Relaxed structures: P42/nmc ZrO2(101) on P63/mmc K3Sb(10-10)

3 cells of ZrO2(101) on 1 of K3Sb(10-10), with [10-1] along [1-210]; the film is strained by −0.9% and −4.6% in the plane and +5.1% along its normal. The learned potential PET-MAD placed the film on the substrate, for up to three pairs of terminations. DFT then relaxed up to 6 Å on each side of the interface, with the rest of the substrate held and the rest of the film rigid, and the same atoms of each slab alone.

The interface (30 K, 84 O, 10 Sb and 42 Zr atoms), relaxed in r2SCAN+rVV10:
166
Lattice="6.0301 0 0 0 10.6928 0 0 0 61.44" pbc="T T F"
K 3.02 8.029 6.88
K 6.029 0.823 8.625
K 6.027 4.524 8.623
Sb 0.002 8.022 8.713
Sb 3.012 2.672 10.208
K 3.007 6.234 10.396
K 3.012 9.802 10.401
K 6.029 2.67 12.052
K 0 8.012 12.173
K 3.015 0.888 13.861
K 3.015 4.459 13.861
Sb 3.015 8.02 13.861
Sb 0 2.673 15.602
K 0 6.234 15.602
K 0 9.805 15.602
K 3.015 2.673 17.343
K 3.015 8.02 17.343
K 0 0.888 19.083
K 0 4.459 19.083
Sb 0 8.02 19.083
Sb 3.015 2.673 20.824
K 3.015 6.234 20.824
K 3.015 9.805 20.824
K 0 2.673 22.565
K 0 8.02 22.565
K 3.015 0.888 24.306
K 3.015 4.459 24.306
Sb 3.015 8.02 24.306
Sb 0 2.673 26.046
K 0 6.234 26.046
K 0 9.805 26.046
K 3.08 7.999 27.929
K 2.886 2.854 27.959
K 5.629 0.835 29.038
K 5.68 4.738 29.627
Sb 0.133 8.197 29.612
Sb 3.643 2.6 31.445
K 3.302 9.241 31.672
K 0.698 0.957 32.043
K 1.795 5.894 32.039
O 2.506 0.507 34.136
O 2.444 4.469 34.144
O 2.442 7.674 34.084
O 5.959 2.455 34.247
Zr 3.693 2.562 34.446
O 5.81 6.087 34.385
O 5.799 9.692 34.394
Zr 0.684 7.843 35.138
Zr 0.702 0.754 35.234
Zr 0.653 4.243 35.154
Zr 3.696 6.045 35.166
Zr 3.766 9.807 35.254
O 4.522 4.161 35.564
O 4.54 0.915 35.714
O 4.487 7.89 35.766
O 1.972 2.493 35.896
O 1.813 6.079 36.066
O 1.844 9.604 36.05
O 0.538 4.225 37.236
O 0.576 0.762 37.28
O 0.547 7.863 37.262
O 4.003 6.029 37.431
O 4.004 9.704 37.47
O 3.935 2.538 37.736
Zr 1.843 2.526 38.005
Zr 1.79 6.082 38.096
Zr 1.794 9.643 38.111
Zr 4.774 7.861 38.222
Zr 4.762 0.792 38.302
Zr 4.766 4.277 38.303
O 2.646 7.857 38.746
O 2.598 0.71 38.799
O 2.581 4.336 38.802
O 0.036 2.517 39.12
O 6.003 6.087 39.093
O 6.01 9.635 39.101
O 4.682 0.741 40.359
O 4.682 4.306 40.359
O 4.682 7.87 40.359
O 2.088 2.515 40.688
O 2.088 6.079 40.688
O 2.088 9.643 40.688
Zr 5.952 2.519 41.183
Zr 5.952 6.083 41.183
Zr 5.952 9.647 41.183
Zr 2.86 0.733 41.397
Zr 2.86 4.298 41.397
Zr 2.86 7.862 41.397
O 0.686 0.739 41.899
O 0.686 4.303 41.899
O 0.686 7.867 41.899
O 4.128 2.516 42.221
O 4.128 6.08 42.221
O 4.128 9.644 42.221
O 2.732 0.741 43.466
O 2.732 4.306 43.466
O 2.732 7.87 43.466
O 0.138 2.515 43.795
O 0.138 6.079 43.795
O 0.138 9.643 43.795
Zr 4.002 2.519 44.29
Zr 4.002 6.083 44.29
Zr 4.002 9.647 44.29
Zr 0.91 0.733 44.504
Zr 0.91 4.298 44.504
Zr 0.91 7.862 44.504
O 4.766 0.739 45.006
O 4.766 4.303 45.006
O 4.766 7.867 45.006
O 2.178 2.516 45.328
O 2.178 6.08 45.328
O 2.178 9.644 45.328
O 0.782 0.741 46.573
O 0.782 4.306 46.573
O 0.782 7.87 46.573
O 4.218 2.515 46.902
O 4.218 6.079 46.902
O 4.218 9.643 46.902
Zr 2.051 2.519 47.397
Zr 2.051 6.083 47.397
Zr 2.051 9.647 47.397
Zr 4.99 0.733 47.611
Zr 4.99 4.298 47.611
Zr 4.99 7.862 47.611
O 2.816 0.739 48.114
O 2.816 4.303 48.114
O 2.816 7.867 48.114
O 0.227 2.516 48.435
O 0.227 6.08 48.435
O 0.227 9.644 48.435
O 4.926 0.733 49.679
O 4.926 4.298 49.679
O 4.926 7.862 49.679
O 2.288 2.519 49.973
O 2.288 6.083 49.973
O 2.288 9.647 49.973
Zr 0.127 2.518 50.535
Zr 0.127 6.082 50.535
Zr 0.127 9.646 50.535
Zr 3.1 0.736 50.656
Zr 3.1 4.301 50.656
Zr 3.1 7.865 50.656
O 0.939 0.736 51.254
O 0.939 4.301 51.254
O 0.939 7.865 51.254
O 4.319 2.515 51.496
O 4.319 6.079 51.496
O 4.319 9.643 51.496
O 3.046 0.731 52.72
O 3.046 4.295 52.72
O 3.046 7.86 52.72
O 0.359 2.52 52.923
O 0.359 6.084 52.923
O 0.359 9.648 52.923
Zr 1.168 0.743 53.6
Zr 4.175 2.515 53.608
Zr 1.168 4.307 53.6
Zr 4.175 6.08 53.608
Zr 1.168 7.872 53.6
Zr 4.175 9.644 53.608
O 5.118 0.736 54.344
O 5.118 4.3 54.344
O 5.118 7.864 54.344
O 2.333 2.51 54.521
O 2.333 6.075 54.521
O 2.333 9.639 54.521

The strained slab of P42/nmc ZrO2(101) alone (84 O and 42 Zr atoms), relaxed in r2SCAN+rVV10:
126
Lattice="6.0301 0 0 0 10.6928 0 0 0 33.6" pbc="T T F"
O 2.579 0.802 6.679
O 2.576 4.375 6.676
O 2.576 7.937 6.677
O 5.825 2.531 6.851
O 5.824 6.096 6.851
O 5.825 9.661 6.851
Zr 0.737 0.755 7.59
Zr 3.75 2.471 7.593
Zr 0.736 4.321 7.589
Zr 3.746 6.037 7.588
Zr 0.734 7.885 7.59
Zr 3.744 9.602 7.586
O 4.568 0.734 8.271
O 4.566 4.299 8.268
O 4.566 7.864 8.268
O 1.864 2.559 8.465
O 1.863 6.125 8.467
O 1.863 9.687 8.468
O 0.602 0.77 9.703
O 0.601 4.333 9.702
O 0.6 7.897 9.704
O 3.965 2.524 9.94
O 3.965 6.089 9.941
O 3.965 9.652 9.942
Zr 1.814 2.533 10.535
Zr 1.815 6.097 10.536
Zr 1.815 9.661 10.537
Zr 4.784 0.742 10.667
Zr 4.784 4.308 10.668
Zr 4.784 7.872 10.667
O 2.629 0.75 11.232
O 2.628 4.314 11.231
O 2.627 7.878 11.233
O 6.013 2.543 11.517
O 6.012 6.106 11.517
O 6.013 9.672 11.517
O 4.683 0.758 12.767
O 4.683 4.322 12.767
O 4.683 7.887 12.767
O 2.089 2.532 13.096
O 2.089 6.096 13.096
O 2.089 9.66 13.096
Zr 5.953 2.536 13.591
Zr 5.953 6.1 13.591
Zr 5.953 9.664 13.591
Zr 2.861 0.75 13.805
Zr 2.861 4.314 13.805
Zr 2.861 7.879 13.805
O 0.687 0.756 14.308
O 0.687 4.32 14.308
O 0.687 7.884 14.308
O 4.129 2.533 14.629
O 4.129 6.097 14.629
O 4.129 9.661 14.629
O 2.733 0.758 15.875
O 2.733 4.322 15.875
O 2.733 7.887 15.875
O 0.139 2.532 16.203
O 0.139 6.096 16.203
O 0.139 9.66 16.203
Zr 4.003 2.536 16.698
Zr 4.003 6.1 16.698
Zr 4.003 9.664 16.698
Zr 0.911 0.75 16.912
Zr 0.911 4.314 16.912
Zr 0.911 7.879 16.912
O 4.767 0.756 17.415
O 4.767 4.32 17.415
O 4.767 7.884 17.415
O 2.179 2.533 17.736
O 2.179 6.097 17.736
O 2.179 9.661 17.736
O 0.783 0.758 18.982
O 0.783 4.322 18.982
O 0.783 7.887 18.982
O 4.219 2.532 19.31
O 4.219 6.096 19.31
O 4.219 9.66 19.31
Zr 2.052 2.536 19.805
Zr 2.052 6.1 19.805
Zr 2.052 9.664 19.805
Zr 4.991 0.75 20.019
Zr 4.991 4.314 20.019
Zr 4.991 7.879 20.019
O 2.817 0.756 20.522
O 2.817 4.32 20.522
O 2.817 7.884 20.522
O 0.228 2.533 20.843
O 0.228 6.097 20.843
O 0.228 9.661 20.843
O 4.927 0.75 22.088
O 4.927 4.315 22.088
O 4.927 7.879 22.088
O 2.289 2.536 22.381
O 2.289 6.1 22.381
O 2.289 9.664 22.381
Zr 0.128 2.535 22.943
Zr 0.128 6.099 22.943
Zr 0.128 9.663 22.943
Zr 3.101 0.753 23.064
Zr 3.101 4.318 23.064
Zr 3.101 7.882 23.064
O 0.94 0.753 23.663
O 0.94 4.318 23.663
O 0.94 7.882 23.663
O 4.32 2.532 23.904
O 4.32 6.096 23.904
O 4.32 9.661 23.904
O 3.047 0.748 25.128
O 3.047 4.312 25.128
O 3.047 7.877 25.128
O 0.36 2.537 25.331
O 0.36 6.101 25.331
O 0.36 9.665 25.331
Zr 1.169 0.76 26.009
Zr 4.176 2.532 26.017
Zr 1.169 4.324 26.009
Zr 4.176 6.097 26.017
Zr 1.169 7.889 26.009
Zr 4.176 9.661 26.017
O 5.12 0.753 26.752
O 5.12 4.317 26.752
O 5.12 7.881 26.752
O 2.334 2.527 26.93
O 2.334 6.091 26.93
O 2.334 9.656 26.93
